Relaxed structures from a DFT study of CF3 adsorbed on Si0.5Ge0.5(100)-(2×1), with one H on each dimer atom

They can include metastable forms and reference structures, such as a clean host or a free molecule. Learned potentials proposed many of the starting structures, and made any amorphous part.

A slab (CF3Ge28H24Si28, net moment 1 μB), relaxed in r2SCAN+rVV10 with the first 32 atoms held:
84
Lattice="11.0667 0 0 0 11.0667 0 0 0 28" pbc="T T F"
H 3.598 0.842 5.015
H 9.121 0.841 5.006
H 4.704 1.916 5.021
H 10.257 1.954 5.036
H 0.807 3.582 5.037
H 6.372 3.599 5.017
H 1.93 4.685 5.029
H 7.483 4.721 5.046
H 9.133 6.326 5.044
H 3.584 6.371 5
H 4.724 7.489 5.036
H 10.237 7.505 5.044
H 0.831 9.102 5.049
H 6.342 9.119 5.042
H 1.928 10.234 5.017
H 7.467 10.225 5.018
Ge 2.767 0 5.959
Ge 8.3 0 5.959
Si 0 2.767 5.959
Ge 5.533 2.767 5.959
Ge 2.767 5.533 5.959
Si 8.3 5.533 5.959
Si 0 8.3 5.959
Si 5.533 8.3 5.959
Si 1.383 1.383 7.343
Ge 6.917 1.383 7.343
Si 4.15 4.15 7.343
Ge 9.683 4.15 7.343
Si 1.383 6.917 7.343
Si 6.917 6.917 7.343
Ge 4.15 9.683 7.343
Ge 9.683 9.683 7.343
Si 2.723 2.808 8.677
Si 0.05 5.513 8.703
Ge 5.541 5.518 8.72
Ge 2.747 8.295 8.74
Si 8.257 8.303 8.69
Si 5.553 11.043 8.717
Ge 0.016 0.038 8.76
Ge 8.316 2.746 8.782
Ge 4.117 1.38 9.985
Ge 9.663 6.898 9.986
Si 1.366 4.128 10.137
Si 6.913 4.14 10.093
Si 1.419 9.72 10.094
Si 9.711 1.396 10.185
Ge 4.167 6.924 10.18
Ge 6.908 9.665 10.177
Si 2.798 0.027 11.414
Ge 5.499 2.743 11.415
Si 8.273 5.539 11.358
Ge 11.054 8.328 11.361
Si -0.001 2.76 11.546
Ge 8.37 0.003 11.611
Ge 2.735 5.525 11.582
Si 5.526 8.281 11.622
Si 1.402 1.306 12.817
Ge 9.627 4.234 12.845
Si 6.989 6.834 12.846
Ge 6.875 1.437 12.935
Ge 4.214 4.123 12.947
Ge 1.291 6.991 12.916
Si 9.782 9.607 12.911
Si 4.088 9.739 12.858
Si 6.068 5.08 14.128
Si 10.537 6.04 14.12
Ge 8.81 7.77 14.115
Ge 2.255 8.869 14.145
Si 0.502 10.591 14.083
Ge 2.842 2.584 14.199
Ge 7.785 3.33 14.18
Si 5.662 10.874 14.177
H 6.673 9.84 14.546
H 2.092 3.262 15.364
H 5.721 5.493 15.518
H 10.881 5.64 15.515
H 8.397 8.129 15.549
H 0.155 11.003 15.474
H 8.202 2.986 15.616
H 2.638 8.505 15.585
C 5.078 0.389 15.955
F 3.759 0.176 16.2
F 5.301 1.708 16.191
F 5.751 10.785 16.915

A slab (CF3Ge28H24Si28, net moment 1 μB), relaxed in r2SCAN+rVV10 with the first 32 atoms held:
84
Lattice="11.0667 0 0 0 11.0667 0 0 0 28" pbc="T T F"
H 3.598 0.842 5.015
H 9.121 0.841 5.006
H 4.704 1.916 5.021
H 10.257 1.954 5.036
H 0.807 3.582 5.037
H 6.372 3.599 5.017
H 1.93 4.685 5.029
H 7.483 4.721 5.046
H 9.133 6.326 5.044
H 3.584 6.371 5
H 4.724 7.489 5.036
H 10.237 7.505 5.044
H 0.831 9.102 5.049
H 6.342 9.119 5.042
H 1.928 10.234 5.017
H 7.467 10.225 5.018
Ge 2.767 0 5.959
Ge 8.3 0 5.959
Si 0 2.767 5.959
Ge 5.533 2.767 5.959
Ge 2.767 5.533 5.959
Si 8.3 5.533 5.959
Si 0 8.3 5.959
Si 5.533 8.3 5.959
Si 1.383 1.383 7.343
Ge 6.917 1.383 7.343
Si 4.15 4.15 7.343
Ge 9.683 4.15 7.343
Si 1.383 6.917 7.343
Si 6.917 6.917 7.343
Ge 4.15 9.683 7.343
Ge 9.683 9.683 7.343
Si 2.724 2.807 8.675
Si 0.05 5.511 8.702
Ge 5.534 5.532 8.72
Ge 2.754 8.279 8.741
Si 8.258 8.303 8.688
Si 5.549 11.047 8.715
Ge 11.066 0.046 8.761
Ge 8.332 2.74 8.788
Ge 4.115 1.383 9.986
Ge 9.664 6.898 9.983
Si 1.365 4.125 10.136
Si 6.934 4.165 10.063
Si 1.397 9.703 10.057
Si 9.718 1.4 10.229
Ge 4.164 6.919 10.218
Ge 6.907 9.668 10.169
Ge 5.537 2.764 11.368
Si 8.283 5.543 11.358
Ge 11.052 8.323 11.356
Si 2.774 11.058 11.363
Si 0.033 2.768 11.587
Ge 2.724 5.495 11.61
Si 5.539 8.302 11.637
Ge 8.346 11.061 11.632
Si 1.455 1.292 12.827
Si 6.992 6.841 12.84
Si 4.087 9.768 12.836
Ge 6.841 1.437 12.937
Ge 4.221 4.088 12.945
Ge 9.63 4.242 12.861
Ge 1.282 6.985 12.922
Si 9.781 9.606 12.904
Si 5.011 0.442 14.106
Ge 3.274 2.173 14.136
Si 6.066 5.081 14.107
Si 10.521 6.058 14.138
Ge 8.798 7.788 14.117
Ge 2.269 8.869 14.116
Si 0.514 10.58 14.06
Ge 7.774 3.328 14.166
H 5.361 0.028 15.496
H 5.714 5.495 15.497
H 10.861 5.684 15.539
H 8.371 8.164 15.544
H 0.166 10.965 15.46
F 0.026 2.829 15.567
H 8.166 2.99 15.611
H 2.662 8.531 15.564
H 1.327 1.82 16.709
C 0.508 2.537 16.789
F 0.925 3.675 17.353
F 10.572 2.043 17.521
